Relaxed surfaces of InGa2N3 (Cmc21)

Miller indices refer to the conventional cell with roughly a = 9.9 Å, b = 5.7 Å, c = 5.3 Å. A slab's termination, or an adsorbate's site, needn't be the most stable one. Unless it was free, the lattice is the bulk crystal's, which may come from another functional.

A (310) slab (16 Ga, 8 In and 24 N atoms), relaxed in r2SCAN:
48
Lattice="5.335 0 0 0 9.9106 0 0 0 24.0402" pbc="T T F"
N 2.196 4.002 7.16
N 1.96 7.567 7.212
In 0.146 4.07 7.359
N 1.942 0.826 7.47
Ga 0.181 7.512 7.546
Ga 0.14 0.793 7.627
Ga 2.649 2.439 8.147
In 2.663 5.82 8.118
Ga 2.647 9.098 8.081
N 4.6 9.085 8.065
N 4.808 5.897 8.249
N 4.606 2.352 8.269
N 1.963 2.615 10.035
N 2.165 8.962 10.047
Ga 0.021 2.525 10.128
Ga 0.025 5.769 10.18
In 0.006 9.044 10.179
N 1.967 5.782 10.252
N 4.624 4.134 10.906
Ga 2.667 4.136 10.992
In 2.649 0.872 11.069
N 4.819 0.966 11.149
N 4.626 7.284 11.148
Ga 2.668 7.398 11.061
N 2.152 3.987 12.891
N 1.958 7.579 12.893
Ga 5.334 0.817 13.048
In 5.316 4.08 12.971
Ga 0 7.466 12.979
N 1.957 0.818 13.134
N 4.634 9.082 13.788
Ga 2.689 2.427 13.912
In 2.674 5.82 13.862
Ga 2.693 9.094 13.861
N 4.63 2.337 14.005
N 4.833 5.901 13.993
N 1.938 2.6 15.771
N 2.141 8.966 15.791
Ga 5.316 2.514 15.893
In 5.33 9.044 15.922
N 1.932 5.778 15.975
Ga 5.314 5.766 15.96
Ga 2.808 4.16 16.413
Ga 2.849 7.351 16.495
N 4.61 4.126 16.571
In 2.813 0.882 16.681
N 4.628 7.296 16.828
N 4.863 0.951 16.88

A (100) slab (12 Ga, 6 In and 18 N atoms), relaxed in r2SCAN with the first 12 atoms held:
36
Lattice="5.335 0 0 0 5.7203 0 0 0 27.5268" pbc="T T F"
Ga 2.691 0.935 12.129
Ga 0.023 4.785 12.129
N 4.645 0.877 12.227
N 1.978 4.844 12.227
N 1.978 1.983 13.608
N 4.645 3.737 13.608
Ga 0.023 1.925 13.706
Ga 2.691 3.795 13.706
In 2.674 1.001 15.397
N 4.842 1.102 15.397
N 2.175 4.619 15.397
In 0.006 4.719 15.397
N 1.949 1.976 7.268
N 4.616 3.744 7.268
Ga 0.127 2.108 7.422
Ga 2.794 3.613 7.422
N 4.641 0.879 8.635
N 1.974 4.842 8.635
Ga 2.689 0.917 8.679
Ga 0.022 4.803 8.679
N 2.185 1.743 10.427
N 4.853 3.978 10.427
In 0.013 1.865 10.456
In 2.68 3.856 10.456
Ga 0.027 1.926 17.081
Ga 2.694 3.795 17.081
N 1.983 1.982 17.181
N 4.65 3.739 17.181
N 4.647 0.868 18.58
N 1.979 4.852 18.58
Ga 2.692 0.943 18.703
Ga 0.025 4.777 18.703
In 0.134 1.96 20.246
In 2.801 3.76 20.246
N 2.202 1.746 20.396
N 4.869 3.974 20.396

A (010) slab (16 Ga, 8 In and 24 N atoms), relaxed in r2SCAN:
48
Lattice="5.335 0 0 0 9.9189 0 0 0 24.0272" pbc="T T F"
N 4.624 1.793 7.202
N 4.624 8.125 7.202
N 4.844 4.959 7.411
In 2.791 4.959 7.454
Ga 2.851 1.674 7.553
Ga 2.851 8.244 7.553
In 5.33 0 8.013
N 2.129 0 8.059
Ga 5.319 3.277 8.144
Ga 5.319 6.641 8.144
N 1.94 3.178 8.265
N 1.94 6.741 8.265
N 4.629 3.174 10.038
N 4.629 6.745 10.038
Ga 2.688 3.274 10.134
Ga 2.688 6.645 10.134
In 2.676 0 10.221
N 4.835 0 10.229
N 2.149 4.959 10.914
Ga 5.333 1.686 11.049
In 5.317 4.959 10.989
Ga 5.333 8.233 11.049
N 1.955 1.792 11.141
N 1.955 8.127 11.141
N 4.623 1.792 12.886
N 4.623 8.127 12.886
Ga 2.665 1.686 12.978
In 2.649 4.959 13.038
Ga 2.665 8.233 12.978
N 4.817 4.959 13.114
In 0.008 0 13.807
N 2.168 0 13.798
Ga 0.02 3.274 13.893
Ga 0.02 6.645 13.893
N 1.962 3.174 13.989
N 1.962 6.745 13.989
N 4.608 3.178 15.762
N 4.608 6.741 15.762
Ga 2.651 3.277 15.883
Ga 2.651 6.641 15.883
In 2.663 0 16.014
N 4.797 0 15.968
Ga 0.184 1.674 16.475
Ga 0.184 8.244 16.475
In 0.123 4.959 16.573
N 2.176 4.959 16.616
N 1.957 1.793 16.825
N 1.957 8.125 16.825

A (110) slab (12 Ga, 6 In and 18 N atoms), relaxed in r2SCAN with the first 12 atoms held:
36
Lattice="5.335 0 0 0 5.7251 0 0 0 27.817" pbc="T T F"
N 4.645 3.417 12.125
Ga 2.691 3.361 12.224
Ga 0.023 5.222 12.295
N 1.978 5.166 12.394
N 2.175 2.307 13.783
N 4.645 0.317 13.913
Ga 2.691 0.431 13.915
In 0.006 2.357 13.87
In 2.674 3.358 15.605
Ga 0.023 5.285 15.56
N 1.978 5.398 15.562
N 4.842 3.408 15.692
N 4.624 0.537 7.178
Ga 2.828 0.685 7.517
N 1.944 2.308 7.456
Ga 0.126 2.132 7.581
N 2.17 5.172 8.825
Ga 2.683 3.311 8.91
In 0.018 5.183 8.861
N 4.634 3.182 8.956
Ga 0.03 2.416 10.624
N 1.984 2.552 10.603
In 2.679 0.508 10.666
N 4.85 0.536 10.725
N 4.65 0.535 17.089
Ga 2.695 0.494 17.182
Ga 0.026 2.341 17.224
N 1.979 2.302 17.338
N 2.179 5.166 18.764
N 4.63 3.175 18.862
Ga 2.677 3.295 18.897
In 0.018 5.19 18.872
Ga 0.161 2.194 20.26
In 2.793 0.621 20.486
N 1.952 2.528 20.501
N 4.856 0.499 20.683
